Relaxed structures from a DFT study of rutile TiO2 with 1 Si for Ti in 8 formula units; (110) film at 0% biaxial strain

They can include metastable forms, forms that only their symmetry keeps from distorting, and reference structures, such as a clean host or a free molecule. Many lattices were held, and may come from another functional. Learned potentials proposed many of the starting structures, and made any amorphous part.

A crystal, started in the rutile structure (Ti7SiO16), loosely relaxed in PBEsol while clamped as a (110) film:
{"group": "Imm2", "cell": {"a": 6.417, "b": 11.653, "c": 6.435}, "sites": [["O", "4c", 0.1976, 0.5, 0.9868], ["O", "4c", 0.2054, 0, 0.9891], ["O", "4d", 0, 0.1253, 0.6845], ["O", "4d", 0, 0.1288, 0.2931], ["O", "4d", 0, 0.3865, 0.6742], ["O", "4d", 0, 0.3871, 0.3006], ["O", "8e", 0.1954, 0.2508, 0.988], ["Si", "2b", 0, 0.5, 0.4892], ["Ti", "2a", 0, 0, 0.4737], ["Ti", "4d", 0, 0.1238, 0.9909], ["Ti", "4d", 0, 0.2529, 0.5082], ["Ti", "4d", 0, 0.3762, 0.0044]]}

A crystal, started in the rutile structure (Ti7SiO16), relaxed in PBEsol while clamped as a (110) film:
{"group": "C2/m", "cell": {"a": 13.307, "b": 6.417, "c": 6.454, "beta": 118.88}, "sites": [["O", "4g", 0, 0.2054, 0], ["O", "4h", 0, 0.3026, 0.5], ["O", "4i", 0.1128, 0.5, 0.2986], ["O", "4i", 0.1135, 0.5, 0.9272], ["O", "4i", 0.1252, 0, 0.4268], ["O", "4i", 0.1282, 0, 0.8207], ["O", "8j", 0.2491, 0.3047, 0.7479], ["Si", "2b", 0, 0.5, 0], ["Ti", "2c", 0, 0, 0.5], ["Ti", "4i", 0.1237, 0.5, 0.6451], ["Ti", "4i", 0.1237, 0, 0.1088], ["Ti", "4i", 0.247, 0.5, 0.273]]}

A crystal, started in the rutile structure (Ti7SiO16), relaxed in r2SCAN+rVV10 while clamped as a (110) film:
{"group": "C2/m", "cell": {"a": 13.326, "b": 6.408, "c": 6.431, "beta": 118.74}, "sites": [["O", "4g", 0, 0.2061, 0], ["O", "4h", 0, 0.3023, 0.5], ["O", "4i", 0.1125, 0.5, 0.2987], ["O", "4i", 0.113, 0.5, 0.9268], ["O", "4i", 0.1258, 0, 0.4275], ["O", "4i", 0.128, 0, 0.8213], ["O", "8j", 0.249, 0.3045, 0.7481], ["Si", "2b", 0, 0.5, 0], ["Ti", "2c", 0, 0, 0.5], ["Ti", "4i", 0.1235, 0, 0.1109], ["Ti", "4i", 0.1236, 0.5, 0.6422], ["Ti", "4i", 0.2465, 0.5, 0.2692]]}

A crystal, started in the rutile structure (Ti7SiO16), relaxed in LDA while clamped as a (110) film:
{"group": "C2/m", "cell": {"a": 13.212, "b": 6.367, "c": 6.378, "beta": 118.8}, "sites": [["O", "4g", 0, 0.2061, 0], ["O", "4h", 0, 0.3021, 0.5], ["O", "4i", 0.1128, 0.5, 0.3007], ["O", "4i", 0.1139, 0.5, 0.927], ["O", "4i", 0.1253, 0, 0.4266], ["O", "4i", 0.1286, 0, 0.8216], ["O", "8j", 0.2492, 0.3042, 0.7475], ["Si", "2b", 0, 0.5, 0], ["Ti", "2c", 0, 0, 0.5], ["Ti", "4i", 0.1236, 0, 0.1117], ["Ti", "4i", 0.1239, 0.5, 0.6401], ["Ti", "4i", 0.2469, 0.5, 0.2689]]}
